Relaxed crystal structures

Al2GeS (I-42d), relaxed in HSEsol:
{"group": "I-42d", "cell": {"a": 5.535, "c": 11.251}, "sites": [["Ge", "4a", 0, 0, 0], ["Al", "8d", 0.2503, 0.25, 0.125], ["S", "4b", 0, 0, 0.5]]}

ZnGeAs2 (I-42d), relaxed in HSEsol:
{"group": "I-42d", "cell": {"a": 5.641, "c": 11.104}, "sites": [["Zn", "4a", 0, 0, 0], ["As", "8d", 0.2527, 0.25, 0.125], ["Ge", "4b", 0, 0, 0.5]]}

MnGeSb2 (I-42d), relaxed in r2SCAN+rVV10:
{"group": "I-42d", "cell": {"a": 6.265, "c": 11.985}, "sites": [["Mn", "4a", 0, 0, 0], ["Sb", "8d", 0.258, 0.25, 0.125], ["Ge", "4b", 0, 0, 0.5]]}

ZnGeSb2 (Pna21), relaxed in r2SCAN+rVV10:
{"group": "Pna2_1", "cell": {"a": 7.408, "b": 8.564, "c": 7.077}, "sites": [["Zn", "4a", 0.088, 0.6245, 0], ["Ge", "4a", 0.0774, 0.1277, -0.0008], ["Sb", "4a", 0.0808, 0.1275, 0.3751], ["Sb", "4a", 0.0873, 0.6202, 0.3711]]}

ZnGeSb2 (P21/c), relaxed in r2SCAN+rVV10:
{"group": "P2_1/c", "cell": {"a": 7.385, "b": 7.67, "c": 7.407, "beta": 92.55}, "sites": [["Zn", "4e", 0.4072, 0.1044, 0.899], ["Ge", "4e", 0.9057, 0.4031, 0.093], ["Sb", "4e", 0.1233, 0.1087, 0.1102], ["Sb", "4e", 0.5982, 0.3923, 0.883]]}
